Relaxed structures from a DFT study of these cases:
- an O vacancy with added NH near the interface of amorphous Al2O3 on amorphous InGaZnO4
- an O vacancy near the interface of amorphous Al2O3 on amorphous InGaZnO4

They can include metastable forms and reference structures, such as a clean host or a free molecule. Learned potentials proposed many of the starting structures, and made any amorphous part.

A periodic cell (Al52Ga20HIn20NO157Zn20, charge +4, net moment 2 μB), relaxed in r2SCAN:
271
Lattice="11 0 0 0 11 0 0 0 25.6374" pbc="T T T"
O 0.264 9.85 0.211
Ga 8.322 3.663 0.281
O 7.472 9.448 0.277
In 2.52 3.837 0.466
Zn 6.88 0.257 0.662
Zn 3.515 0.538 0.681
O 5.681 7.109 0.732
In 9.359 9.041 0.939
Ga 5.756 5.207 1.052
O 8.953 5.255 1.094
In 3.536 7.373 1.052
O 5.836 3.151 1.214
In 10.928 6.082 1.17
O 1.376 7.651 1.159
O 3.859 5.21 1.447
O 9.093 2.565 1.595
Zn 10.994 2.84 1.55
O 3.316 9.808 1.621
O 0.417 0.913 1.661
O 2.975 2.136 1.732
Zn 1.436 9.576 1.787
O 0.945 4.376 2.213
O 5.83 0.349 2.448
O 9.577 7.575 2.494
O 8.794 10.487 2.476
Ga 5.708 2.195 2.727
O 6.34 5.374 2.901
Zn 8.441 5.81 2.904
Ga 10.371 0.242 2.963
O 4.158 7.491 3.093
Zn 4.265 4.75 3.356
In 4.292 9.692 3.401
Ga 2.777 2.126 3.535
Zn 9.058 2.85 3.479
O 0.466 9.756 3.536
O 0.857 6.683 3.721
O 7.283 2.152 3.843
O 4.474 2.866 3.925
Ga 10.659 8.041 3.919
O 9.713 4.573 4.003
Ga 0.882 4.814 4.046
In 7.29 10.765 3.97
In 6.014 7.048 4.181
Zn 2.65 7.103 4.242
O 6.057 9.12 4.282
O 3.201 0.459 4.402
O 10.142 1.35 4.395
O 1.524 2.951 4.625
O 2.899 5.205 4.663
H 6.952 2.249 4.757
O 7.997 6.66 4.912
O 2.923 8.865 5.037
Zn 1.641 10.297 5.066
O 8.393 10.109 5.65
O 6.174 0.739 5.664
O 10.537 8.22 5.748
Ga 4.372 0.881 5.852
O 6.332 3.739 5.913
In 9.031 4.961 5.928
Zn 0.124 2.926 6.046
O 0.492 4.985 5.972
O 5.06 6.794 6.054
In 9.753 0.52 6.27
In 2.646 4.065 6.441
In 8.54 8.103 6.425
O 9.246 2.803 6.518
O 3.551 2.138 6.85
N 6.963 4.337 6.789
Zn 0.327 6.714 6.796
In 3.911 8.312 6.789
O 0.803 10.883 6.76
O 4.371 10.395 7.074
In 6.716 10.718 7.437
Zn 5.525 5.69 7.511
O 9.351 6.344 7.48
O 1.789 7.787 7.545
O 1.13 3.011 7.701
O 7.116 8.685 7.78
O 4.076 4.475 7.912
Ga 0.869 9.389 7.921
O 8.657 0.516 8.045
Zn 1.828 1.256 8.097
In 8.117 2.581 8.359
O 6.149 1.932 8.5
Ga 4.443 2.71 8.537
O 10.252 9.173 8.754
O 4.35 8.377 8.873
Ga 4.09 10.325 8.957
Zn 8.458 5.731 9.159
O 2.156 9.857 9.209
O 3.48 1.133 9.286
O 6.282 6.024 9.287
O 9.226 3.98 9.376
Zn 2.476 7.734 9.524
O 0.36 1.153 9.634
O 5.909 10.421 9.555
In 0.204 3.293 9.729
In 6.435 8.251 9.716
In 9.663 0.018 9.937
O 1.925 4.219 10.219
Ga 10.172 8.038 10.28
Zn 6.223 1.191 10.437
O 8.198 1.48 10.447
O 4.655 3.463 10.364
O 0.745 7.129 10.408
O 8.467 7.248 10.363
Ga 4.997 5.276 10.463
Zn 2.176 0.106 10.726
O 3.53 6.529 10.674
Ga 3.034 3.147 11.311
O 9.935 9.524 11.388
In 1.64 5.731 11.73
O 2.212 1.615 11.829
O 3.228 9.707 11.818
O 10.794 3.582 11.922
O 5.875 8.643 11.904
In 8.941 2.627 11.984
Ga 4.439 7.48 12.036
O 5.353 1.256 12.14
O 5.655 5.981 12.092
Zn 7.777 6.349 12.129
O 8.141 4.529 12.43
Zn 4.937 10.414 12.498
O 3.022 4.405 12.624
O 10.136 1.048 12.885
Ga 0.953 1.349 13.149
O 8.337 7.902 13.217
Ga 9.864 9.094 13.189
Ga 2.257 9.173 13.335
O 3.249 7.419 13.375
O 0.559 8.285 13.423
O 0.479 5.643 13.492
Zn 4.501 4.944 13.591
Ga 5.951 2.018 13.682
Al 10.91 4.014 13.689
O 7.819 2.172 13.8
Ga 6.763 8.549 13.87
O 1.503 10.808 13.946
O 5.939 3.81 14.018
Al 7.752 4.127 14.121
O 6.221 10.281 14.076
O 1 2.771 14.268
Al 0.578 6.96 14.634
O 9.51 9.939 14.736
O 9.482 3.913 14.776
In 9.315 1.027 14.916
O 7.453 5.671 15.024
O 3.148 9.278 15.041
O 5.737 7.702 15.21
Al 3.657 7.568 15.328
O 5.291 1.495 15.354
O 4.181 5.785 15.359
O 1.989 6.769 15.606
O 10.209 7.237 15.669
Al 2.002 10.484 15.686
Al 6.143 10.986 15.715
O 3.089 3.479 15.805
Al 5.856 5.792 15.912
Al 1.4 2.607 16.061
Al 2.469 5.104 16.118
Al 8.626 6.529 16.101
Al 9.877 8.979 16.244
O 7.787 0.31 16.255
O 2.264 1.086 16.258
O 10.566 1.932 16.371
Al 4.599 2.824 16.411
O 0.708 4.324 16.383
O 8.184 8.286 16.358
O 0.547 9.666 16.363
Al 9.885 3.632 16.65
O 5.771 4.158 16.767
O 5.518 9.792 16.822
Al 6.546 8.306 16.987
O 8.084 2.783 17.179
O 8.893 5.136 17.179
O 3.918 7.724 17.276
O 6.648 6.489 17.386
Al 7.301 4.263 17.645
O 2.751 10.232 17.641
Al 7.894 1.162 17.803
O 4.312 1.988 17.917
O 2.599 5.277 17.869
Al 4.188 9.351 17.88
Al 2.651 1.113 18.128
O 1.533 2.571 18.09
Al 1.024 9.614 18.074
Al 2.757 6.922 18.381
O 10.144 9.094 18.414
O 10.277 3.497 18.507
Al 1.141 4.348 18.497
O 1.383 7.987 18.581
O 6.477 0.563 18.668
O 9.342 0.81 18.735
Al 10.9 1.814 18.728
O 0.867 0.201 18.85
O 0.099 5.765 18.826
O 6.771 8.554 18.754
Al 9.458 5.048 19.213
Al 7.206 6.815 19.168
Al 10.695 7.436 19.249
O 7.454 4.75 19.33
O 8.943 6.846 19.321
Al 5.112 1.548 19.475
Al 9.474 10.282 19.62
O 4.554 9.365 19.651
Al 6.385 10.008 19.825
O 3.357 0.907 19.865
O 3.473 6.772 19.975
O 1.855 4.271 20.291
O 5.962 6.416 20.378
O 0.436 1.891 20.496
O 5.972 2.828 20.464
O 8.006 10.206 20.53
Al 0.969 0.171 20.732
Al 6.144 4.642 20.793
Al 4.85 7.785 20.77
O 5.571 0.379 20.903
O 9.766 4.706 20.934
O 2.096 9.758 20.856
Al 3.767 10.507 20.946
Al 2.939 5.471 21.041
O 0.113 7.463 20.977
O 10.46 10.287 21.046
Al 1.315 3.029 21.436
O 6.193 8.812 21.496
O 4.368 4.59 21.66
Al 6.576 1.683 21.818
Al 0.061 5.768 21.796
Al 1.678 8.149 21.755
O 3.615 8.213 22.04
O 8.25 2.326 22.237
O 1.824 6.27 22.157
Al 7.603 9.625 22.151
O 7.186 4.842 22.309
Al 8.87 4.167 22.373
O 2.682 2.442 22.49
O 0.98 0.41 22.556
O 0.451 3.979 22.617
Al 10.607 10.174 22.846
O 3.872 10.926 22.764
Al 4.126 3.366 22.922
O 9.054 9.037 23.005
O 7.007 0.102 23.061
O 9.789 5.892 23.096
O 5.597 2.397 23.15
Al 2.46 0.835 23.291
O 0.766 8.802 23.267
Al 6.585 5.718 23.724
O 5.031 6.412 23.728
Al 4.127 7.869 23.653
Al 8.654 1.637 23.837
Al 9.263 7.409 23.751
Al 5.343 10.792 23.752
O 9.973 0.476 24.184
O 9.313 3.489 24.204
O 7.578 7.12 24.25
Al 0.088 3.925 24.296
O 5.316 9.092 24.294
O 4.042 3.451 24.713
O 2.808 7.964 24.796
O 2.152 0.498 24.96
Al 5.702 2.61 25.03
Al 1.024 8.321 24.987
O 6.69 4.539 25.108
O 7.492 1.92 25.187
O 0.989 5.11 25.241
O 10.262 7.593 25.222
Al 6.5 8.157 25.224
O 5.175 0.78 25.257
O 0.614 2.55 25.295
Al 0.429 0.694 25.427

A periodic cell (Al52Ga20HIn20NO157Zn20, charge +4, net moment 2 μB), relaxed in HSE06:
271
Lattice="11 0 0 0 11 0 0 0 25.6374" pbc="T T T"
O 7.466 9.428 0.246
O 0.235 9.827 0.172
Ga 8.315 3.661 0.273
In 2.511 3.828 0.46
Zn 6.864 0.235 0.649
Zn 3.494 0.547 0.673
O 5.651 7.102 0.684
In 9.343 9.014 0.908
Ga 5.729 5.205 1.03
In 3.523 7.371 1.027
O 8.956 5.248 1.072
O 1.368 7.639 1.124
O 5.811 3.145 1.198
In 10.928 6.063 1.158
O 3.835 5.211 1.419
Zn 10.979 2.812 1.518
O 0.369 0.878 1.621
O 9.073 2.574 1.59
O 3.301 9.818 1.615
O 2.916 2.137 1.727
Zn 1.42 9.582 1.744
O 0.918 4.351 2.203
O 5.826 0.355 2.427
O 9.583 7.564 2.445
O 8.768 10.448 2.45
Ga 5.703 2.192 2.712
Ga 10.341 0.207 2.935
O 6.303 5.389 2.869
Zn 8.429 5.799 2.881
O 4.143 7.494 3.053
Zn 4.255 4.747 3.332
In 4.25 9.688 3.395
Ga 2.746 2.136 3.535
Zn 9.052 2.815 3.487
O 0.46 9.745 3.496
O 0.841 6.647 3.66
O 7.26 2.138 3.838
O 4.452 2.861 3.886
Ga 10.671 8.026 3.858
In 7.274 10.757 3.938
O 9.683 4.557 3.986
Ga 0.838 4.786 4.039
In 5.99 7.058 4.149
Zn 2.627 7.078 4.177
O 6.031 9.125 4.228
O 3.173 0.471 4.391
O 10.104 1.304 4.359
O 1.497 2.959 4.636
H 6.923 2.214 4.748
O 2.895 5.197 4.656
O 7.97 6.663 4.846
O 2.868 8.845 4.976
Zn 1.606 10.297 5.069
O 6.152 0.727 5.647
O 8.374 10.137 5.635
O 10.504 8.214 5.668
Ga 4.349 0.906 5.83
O 6.353 3.748 5.887
O 0.442 5.032 5.95
In 9.051 4.973 5.902
O 5.034 6.82 6.011
Zn 0.182 3.004 6.174
In 9.748 0.551 6.26
In 8.523 8.098 6.324
In 2.719 4.084 6.426
O 9.303 2.793 6.537
N 6.997 4.368 6.719
In 3.845 8.309 6.726
O 3.656 2.216 6.837
Zn 0.306 6.772 6.782
O 0.774 10.904 6.763
O 4.26 10.393 6.966
In 6.765 10.689 7.346
O 9.327 6.38 7.423
Zn 5.542 5.722 7.468
O 1.745 7.865 7.559
O 7.116 8.658 7.691
O 1.263 3.129 7.752
O 4.086 4.546 7.927
O 8.63 0.52 8.026
Ga 0.893 9.483 7.997
Zn 1.774 1.331 8.264
In 8.171 2.579 8.379
Ga 4.464 2.784 8.548
O 6.187 2.111 8.58
O 4.313 8.411 8.773
O 10.278 9.236 8.812
Ga 4.088 10.368 8.824
Zn 8.455 5.791 9.119
O 3.52 1.171 9.274
O 9.22 4.043 9.334
O 6.272 6.058 9.26
O 2.185 9.96 9.27
O 5.91 10.492 9.357
O 0.184 1.333 9.501
Zn 2.491 7.77 9.519
In 6.391 8.269 9.586
In 0.159 3.414 9.775
In 9.67 0.043 9.941
O 1.823 4.381 10.31
Ga 10.182 8.08 10.317
Zn 6.236 1.189 10.385
O 4.556 3.537 10.395
Ga 4.985 5.333 10.442
O 8.521 7.248 10.369
O 8.223 1.488 10.47
O 0.792 7.25 10.498
O 3.552 6.597 10.692
Zn 2.588 0.104 10.897
Ga 2.935 3.276 11.331
O 9.947 9.567 11.423
O 5.912 8.648 11.577
O 2.128 1.694 11.755
In 1.68 5.886 11.836
O 3.394 9.685 11.943
In 8.917 2.611 12.033
O 10.75 3.547 11.974
Ga 4.514 7.558 12.014
O 5.662 5.999 12.088
Zn 7.753 6.395 12.122
O 5.478 1.155 12.16
O 8.141 4.542 12.463
Zn 5.276 10.27 12.525
O 2.983 4.472 12.692
O 10.128 1.031 12.959
Ga 0.943 1.366 13.141
Ga 9.914 9.104 13.202
O 8.41 7.885 13.264
O 3.336 7.429 13.388
Ga 2.323 9.165 13.383
Zn 4.549 4.992 13.546
O 0.441 5.671 13.546
O 0.597 8.299 13.515
Ga 5.961 2.021 13.685
Al 10.901 4.025 13.709
O 7.823 2.177 13.847
O 1.562 10.828 13.923
O 5.939 3.807 14.046
Al 7.762 4.133 14.139
O 6.355 10.144 14.199
O 1 2.776 14.281
Ga 7.208 8.541 14.453
Al 0.543 6.965 14.723
O 9.486 3.915 14.816
O 9.459 9.897 14.773
In 9.307 1.015 14.946
O 7.461 5.662 15.068
O 3.146 9.254 15.101
O 5.303 1.465 15.349
Al 3.681 7.544 15.338
O 5.737 7.645 15.344
O 4.181 5.757 15.375
O 1.999 6.754 15.628
Al 2.003 10.49 15.675
O 3.094 3.454 15.829
O 10.169 7.246 15.792
Al 6.152 10.973 15.768
Al 5.853 5.754 15.934
Al 1.405 2.596 16.067
Al 2.493 5.085 16.123
Al 8.591 6.483 16.204
O 8.053 8.305 16.249
O 7.798 0.3 16.297
O 2.272 1.077 16.266
Al 9.877 8.996 16.312
O 10.568 1.911 16.381
Al 4.608 2.799 16.412
O 0.722 4.304 16.415
O 0.545 9.683 16.352
Al 9.894 3.601 16.667
O 5.771 4.135 16.797
O 5.506 9.789 16.877
Al 6.414 8.225 17.059
O 8.079 2.768 17.218
O 8.913 5.087 17.228
O 3.957 7.711 17.324
O 6.733 6.422 17.413
Al 7.297 4.245 17.681
O 2.734 10.232 17.657
Al 7.894 1.154 17.839
O 4.33 1.957 17.915
O 2.61 5.265 17.876
Al 4.161 9.356 17.907
Al 2.669 1.109 18.127
O 1.54 2.542 18.103
Al 1.03 9.613 18.057
O 10.095 9.079 18.34
Al 2.751 6.907 18.388
O 10.295 3.47 18.521
Al 1.151 4.324 18.486
O 1.367 7.98 18.554
O 6.48 0.539 18.686
Al 10.909 1.792 18.741
O 9.343 0.803 18.754
O 0.114 5.741 18.824
O 6.753 8.49 18.782
O 0.83 0.165 18.863
Al 9.478 5.019 19.209
Al 7.219 6.761 19.216
Al 10.705 7.406 19.23
O 8.958 6.827 19.29
O 7.453 4.738 19.363
Al 5.114 1.519 19.483
Al 9.478 10.268 19.608
O 4.548 9.351 19.661
Al 6.377 9.977 19.838
O 3.363 0.883 19.856
O 3.462 6.76 19.981
O 1.855 4.253 20.287
O 5.947 6.386 20.396
O 0.445 1.864 20.502
O 5.964 2.806 20.466
O 8.008 10.166 20.513
Al 0.958 0.142 20.735
Al 6.126 4.613 20.816
Al 4.845 7.766 20.775
O 2.092 9.74 20.847
O 5.567 0.358 20.907
O 9.763 4.693 20.928
Al 2.931 5.453 21.041
O 0.116 7.445 20.952
O 10.455 10.247 21.034
Al 3.759 10.488 20.95
Al 1.311 3.016 21.432
O 6.193 8.797 21.483
O 4.351 4.561 21.663
Al 1.672 8.133 21.747
Al 6.571 1.666 21.823
Al 0.057 5.753 21.785
O 3.607 8.21 22.029
O 1.815 6.259 22.145
Al 7.597 9.615 22.143
O 8.239 2.32 22.231
O 7.177 4.826 22.313
Al 8.864 4.165 22.371
O 2.664 2.42 22.49
O 0.966 0.375 22.55
O 0.447 3.973 22.606
Al 10.593 10.148 22.84
O 3.858 10.918 22.755
Al 4.11 3.337 22.923
O 6.997 0.091 23.043
O 9.043 9.021 22.992
O 5.581 2.373 23.146
O 9.775 5.883 23.069
O 0.75 8.773 23.248
Al 2.44 0.813 23.285
Al 4.122 7.87 23.641
Al 6.574 5.71 23.72
O 5.032 6.42 23.688
Al 9.255 7.394 23.737
Al 5.333 10.796 23.737
Al 8.65 1.643 23.829
O 9.954 0.465 24.156
O 9.306 3.485 24.188
O 7.57 7.11 24.23
Al 0.083 3.902 24.283
O 5.31 9.093 24.268
O 4.029 3.434 24.705
O 2.801 7.957 24.776
O 2.133 0.478 24.948
Al 5.694 2.598 25.026
Al 1.009 8.301 24.969
O 6.677 4.537 25.103
O 5.163 0.771 25.245
O 7.483 1.918 25.172
O 0.981 5.075 25.237
O 10.255 7.57 25.198
Al 6.487 8.148 25.193
O 0.595 2.522 25.266
Al 0.406 0.673 25.399

A periodic cell (Al52Ga20HIn20NO157Zn20, charge +3, net moment 1 μB), relaxed in HSE06:
271
Lattice="11 0 0 0 11 0 0 0 25.6374" pbc="T T T"
Ga 8.373 3.704 0.22
O 7.566 9.485 0.283
O 0.323 9.898 0.262
In 2.561 3.842 0.436
Zn 3.563 0.517 0.696
O 5.734 7.177 0.73
Zn 7.011 0.294 0.754
Ga 5.81 5.28 1.043
O 9.13 5.252 0.98
In 9.431 9.06 0.992
In 0.061 6.108 1.118
In 3.631 7.513 1.096
O 5.822 3.233 1.16
O 1.461 7.698 1.154
O 3.909 5.266 1.408
O 9.041 2.613 1.592
Zn 10.952 2.886 1.567
O 0.424 0.963 1.723
O 3.117 2.186 1.715
O 3.432 9.805 1.706
Zn 1.512 9.616 1.842
O 0.978 4.407 2.165
O 9.619 7.544 2.477
O 6.212 0.522 2.594
Ga 5.803 2.275 2.65
O 8.856 10.444 2.566
Zn 8.534 5.843 2.749
O 6.532 5.472 2.855
Ga 10.396 0.276 3.055
Zn 4.01 4.727 3.237
O 4.215 7.486 3.152
Ga 2.748 1.976 3.485
Zn 8.956 2.857 3.483
O 0.429 9.7 3.512
In 4.263 9.734 3.616
H 6.857 4.018 3.679
O 0.906 6.649 3.707
O 4.509 2.83 3.924
O 7.038 3.064 3.9
Ga 10.663 7.971 3.941
O 9.726 4.618 3.973
Ga 0.801 4.785 4.036
O 2.958 0.333 4.222
In 6.065 7.091 4.242
In 7.506 10.711 4.219
Zn 2.693 7.069 4.323
O 6.104 9.188 4.321
O 9.935 1.423 4.393
O 1.482 2.929 4.415
O 2.868 5.151 4.666
O 7.986 6.793 5.042
Zn 1.597 10.143 5.031
O 2.969 8.79 5.151
Ga 5.509 2.391 5.545
O 6.492 0.882 5.721
Zn 0.086 2.385 5.705
O 10.554 8.029 5.745
O 8.706 10.13 5.849
In 9.035 5.117 5.87
O 0.448 4.857 6.028
O 5.014 6.764 6.042
O 6.302 4 6.329
In 2.543 3.989 6.365
O 3.988 2.304 6.561
In 8.596 8.173 6.633
N 7.54 3.877 6.822
O 0.947 10.66 6.783
Zn 0.341 6.611 6.859
In 4.009 8.306 6.913
Zn 2.716 0.85 7.121
In 9.858 0.176 7.239
O 9.764 2.304 7.179
O 1.424 2.448 7.22
O 4.218 10.367 7.307
Zn 5.347 5.536 7.443
O 9.346 6.323 7.565
O 1.859 7.62 7.605
In 6.381 10.827 7.615
O 6.917 8.755 7.745
O 3.803 4.486 7.956
Ga 0.968 9.214 7.956
O 8.264 0.307 8.546
O 5.978 1.903 8.547
In 8.009 2.48 8.498
Ga 4.292 2.721 8.515
O 10.218 9.006 8.486
In 0.135 3.009 8.811
O 4.315 8.246 9.01
O 3.296 1.133 9.077
Zn 8.345 5.602 9.141
O 6.18 5.832 9.192
Ga 3.924 10.173 9.228
O 10.86 0.952 9.375
O 2.055 9.708 9.387
O 9.247 3.892 9.518
Zn 2.321 7.496 9.584
In 6.365 8.22 9.698
O 5.686 10.408 9.813
Zn 1.62 0.507 10.043
O 1.537 3.914 10
Ga 10.008 8.014 10.097
O 4.463 3.41 10.329
O 8.291 7.236 10.251
Ga 4.831 5.24 10.412
O 0.485 6.964 10.362
Zn 5.982 1.315 10.516
In 9.329 0.242 10.605
O 7.908 1.77 10.665
O 3.35 6.392 10.714
Ga 2.786 3.067 11.159
O 9.794 9.391 11.34
O 2.078 1.45 11.611
In 1.107 5.353 11.627
In 9.058 3.067 11.773
O 3.422 9.346 11.835
O 5.498 5.933 12.016
Ga 4.266 7.513 11.983
O 5.942 8.477 11.969
Zn 7.536 6.451 12.071
O 5.207 1.234 12.251
O 10.878 3.716 12.272
Zn 4.991 10.345 12.447
O 10.074 1.044 12.501
O 2.799 4.304 12.48
O 8.095 4.707 12.476
Ga 0.889 1.241 12.984
Ga 9.833 8.959 13.16
O 8.309 7.847 13.282
Ga 2.297 9.098 13.312
O 0.557 8.273 13.433
Zn 4.308 4.909 13.471
O 3.292 7.341 13.5
O 0.53 5.638 13.643
Ga 5.938 2.054 13.686
O 7.811 2.233 13.723
Ga 6.696 8.496 13.854
O 1.516 10.751 13.851
O 5.864 3.856 13.996
Al 0.024 4.018 14.101
Al 7.712 4.135 14.106
O 6.233 10.239 14.096
O 0.864 2.458 14.305
O 9.529 10.025 14.614
Al 0.622 6.992 14.68
In 9.264 1.128 14.83
O 9.392 3.831 14.866
O 7.444 5.638 15.076
O 3.1 9.248 15.076
Al 3.639 7.528 15.335
O 5.726 7.649 15.255
O 5.327 1.497 15.375
O 4.131 5.717 15.355
O 10.184 7.285 15.635
Al 1.933 10.46 15.611
O 1.975 6.782 15.732
Al 6.16 10.973 15.711
O 3.059 3.413 15.791
Al 5.818 5.747 15.878
O 0.663 4.271 16.01
Al 1.383 2.523 16.056
Al 2.444 5.059 16.081
Al 8.62 6.54 16.104
Al 9.831 9.028 16.102
O 7.806 0.358 16.237
O 2.235 1.01 16.286
Al 4.589 2.8 16.413
O 8.173 8.312 16.359
O 0.485 9.686 16.366
O 10.502 1.896 16.452
Al 9.797 3.59 16.688
O 5.744 4.141 16.789
O 5.525 9.783 16.828
Al 6.515 8.264 16.973
O 8.931 5.169 17.214
O 8.071 2.835 17.265
O 3.952 7.687 17.296
O 6.674 6.435 17.39
Al 7.279 4.349 17.645
O 2.74 10.193 17.703
Al 7.902 1.181 17.804
O 2.507 5.224 17.845
O 4.293 1.959 17.922
Al 4.186 9.328 17.876
O 1.531 2.592 18.04
Al 2.639 1.069 18.132
Al 1.003 9.603 18.076
Al 2.734 6.885 18.341
O 10.335 3.533 18.501
O 10.192 9.113 18.535
O 1.384 7.971 18.577
O 6.489 0.565 18.671
Al 10.899 1.807 18.671
Al 1.172 4.312 18.665
O 6.749 8.523 18.747
O 0.878 0.216 18.843
O 9.336 0.834 18.765
O 0.144 5.758 18.937
Al 9.472 5.07 19.222
Al 7.223 6.811 19.177
O 8.962 6.854 19.332
Al 10.712 7.459 19.288
O 7.466 4.77 19.35
Al 5.113 1.541 19.471
O 4.566 9.369 19.657
Al 9.503 10.317 19.655
Al 6.397 9.997 19.814
O 3.357 0.91 19.889
O 3.488 6.747 19.939
O 1.942 4.233 20.338
O 5.978 6.42 20.392
O 0.48 1.924 20.46
O 5.971 2.833 20.471
O 8.017 10.191 20.52
Al 1 0.205 20.727
Al 4.863 7.791 20.745
Al 6.169 4.651 20.804
O 5.585 0.381 20.903
O 2.108 9.775 20.884
O 9.773 4.718 20.951
O 0.113 7.501 21.02
Al 3.787 10.508 20.957
Al 2.979 5.49 21.061
O 10.471 10.371 21.086
Al 1.353 3.002 21.472
O 6.211 8.818 21.491
O 4.404 4.609 21.689
Al 6.596 1.682 21.8
Al 0.071 5.788 21.8
Al 1.691 8.169 21.77
O 3.638 8.203 22.031
O 1.836 6.286 22.138
Al 7.629 9.624 22.143
O 8.262 2.333 22.223
O 7.211 4.853 22.323
Al 8.885 4.159 22.376
O 2.725 2.446 22.519
O 1.018 0.469 22.557
O 0.482 3.985 22.61
O 3.911 10.928 22.79
Al 4.171 3.365 22.921
Al 10.643 10.221 22.865
O 7.062 0.122 23.049
O 9.094 9.064 23
O 9.836 5.917 23.121
O 5.616 2.358 23.156
Al 2.499 0.838 23.311
O 0.814 8.857 23.289
Al 6.641 5.773 23.724
O 5.093 6.47 23.737
Al 4.191 7.924 23.651
Al 8.664 1.628 23.815
Al 9.332 7.449 23.764
Al 5.403 10.843 23.765
O 10.008 0.499 24.199
O 9.352 3.489 24.161
O 7.639 7.17 24.249
Al 0.121 3.943 24.286
O 5.394 9.138 24.284
O 4.092 3.468 24.7
O 2.889 8.058 24.814
O 2.183 0.536 24.986
Al 5.728 2.603 25.03
Al 1.096 8.396 25.009
O 6.769 4.621 25.119
O 7.519 1.955 25.165
O 1.083 5.111 25.189
O 10.339 7.654 25.228
Al 6.574 8.213 25.223
O 5.242 0.781 25.307
O 0.62 2.577 25.321
Al 0.459 0.73 25.473
